Relaxed structures: Pm-3m PrCd(110) on Fm-3m CaS(100)

3 cells of PrCd(110) on 4 of CaS(100), with [1-10] along [001]; the film is strained by +4.4% and −1.6% in the plane and −0.4% along its normal. The learned potential PET-MAD placed the film on the substrate, for up to three pairs of terminations. DFT then relaxed up to 6 Å on each side of the interface, with the rest of the substrate held and the rest of the film rigid, and the same atoms of each slab alone.

The interface (28 Ca, 15 Cd, 15 Pr and 28 S atoms), relaxed in r2SCAN+rVV10:
86
Lattice="4.0193 4.0193 0 -8.0386 8.0386 0 0 0 44.8" pbc="T T F"
S -2.006 2.008 6.869
S -6.026 6.027 6.869
S -2.006 6.027 6.869
S -6.026 10.046 6.869
Ca -4.016 4.017 6.95
Ca 0.003 4.017 6.95
Ca -8.035 8.036 6.95
Ca -4.016 8.036 6.95
S 0 -0.001 9.744
Ca -2.007 2.009 9.709
S -4.019 4.019 9.744
S 0 4.019 9.744
Ca -6.027 6.028 9.709
Ca -2.007 6.028 9.709
S -4.019 8.038 9.744
Ca -6.027 10.047 9.709
Ca 0 0 12.566
S -2.01 2.01 12.566
S 2.01 2.01 12.566
Ca -4.019 4.019 12.566
Ca 0 4.019 12.566
S -6.029 6.029 12.566
S -2.01 6.029 12.566
Ca -4.019 8.039 12.566
S 0 0 15.409
Ca -2.01 2.01 15.409
Ca 2.01 2.01 15.409
S -4.019 4.019 15.409
S 0 4.019 15.409
Ca -6.029 6.029 15.409
Ca -2.01 6.029 15.409
S -4.019 8.039 15.409
Ca 0 0 18.251
S -2.01 2.01 18.251
S 2.01 2.01 18.251
Ca -4.019 4.019 18.251
Ca 0 4.019 18.251
S -6.029 6.029 18.251
S -2.01 6.029 18.251
Ca -4.019 8.039 18.251
S 0.03 0.03 21.085
Ca 2.038 2.039 21.07
S -3.999 4.04 21.086
S -0.032 4.004 21.069
Ca 1.985 6.005 21.098
Ca -1.988 6.051 21.115
S -4.035 8.007 21.07
Ca -2.034 10.024 21.098
Ca -0.064 3.912 23.842
Ca -4.128 7.974 23.843
Ca 0.108 0.108 23.887
S 2.108 2.109 23.873
Ca -3.95 4.089 23.877
S 1.905 5.955 23.945
S -2.085 9.944 23.944
S -1.917 6.122 24.139
Pr 2.671 2.688 26.774
Pr 0.334 5.735 26.837
Pr -2.313 8.395 26.838
Cd -0.493 2.478 26.915
Cd -3.045 5.008 26.948
Cd -5.569 7.564 26.918
Pr 0.734 0.748 29.447
Cd 1.375 4.076 29.492
Cd -1.237 6.817 29.502
Cd -3.977 9.43 29.491
Pr -1.881 3.52 29.602
Pr -4.531 6.173 29.604
Cd -0.395 2.301 32.217
Pr 2.955 2.971 32.217
Cd -3.074 4.981 32.217
Pr 0.275 5.651 32.217
Cd -5.754 7.66 32.217
Pr -2.404 8.33 32.217
Pr 0.947 0.959 34.938
Pr -1.733 3.639 34.938
Pr -4.412 6.319 34.938
Cd 1.62 4.315 35.079
Cd -1.06 6.995 35.079
Cd -3.739 9.674 35.079
Cd -0.382 2.311 37.655
Cd -3.061 4.99 37.655
Cd -5.741 7.67 37.655
Pr 2.965 2.977 37.755
Pr 0.285 5.657 37.755
Pr -2.395 8.336 37.755

The strained slab of Pm-3m PrCd(110) alone (15 Cd and 15 Pr atoms), relaxed in r2SCAN+rVV10:
30
Lattice="4.0193 4.0193 0 -8.0386 8.0386 0 0 0 25.6" pbc="T T F"
Cd -0.505 2.204 7.429
Cd -3.184 4.884 7.429
Cd -5.863 7.563 7.429
Pr 2.845 2.873 7.522
Pr 0.164 5.554 7.522
Pr -2.514 8.232 7.522
Pr 0.828 0.857 10.093
Pr -1.851 3.537 10.093
Cd 1.496 4.205 10.116
Pr -4.531 6.216 10.093
Cd -1.183 6.885 10.117
Cd -3.863 9.564 10.117
Cd -0.513 2.196 12.8
Pr 2.837 2.866 12.8
Cd -3.192 4.876 12.8
Pr 0.157 5.546 12.8
Cd -5.872 7.555 12.8
Pr -2.522 8.225 12.8
Pr 0.828 0.854 15.521
Pr -1.851 3.534 15.521
Pr -4.53 6.213 15.521
Cd 1.502 4.21 15.662
Cd -1.178 6.89 15.662
Cd -3.857 9.569 15.662
Cd -0.5 2.205 18.238
Cd -3.179 4.885 18.238
Cd -5.859 7.564 18.238
Pr 2.846 2.872 18.338
Pr 0.167 5.551 18.338
Pr -2.513 8.231 18.338
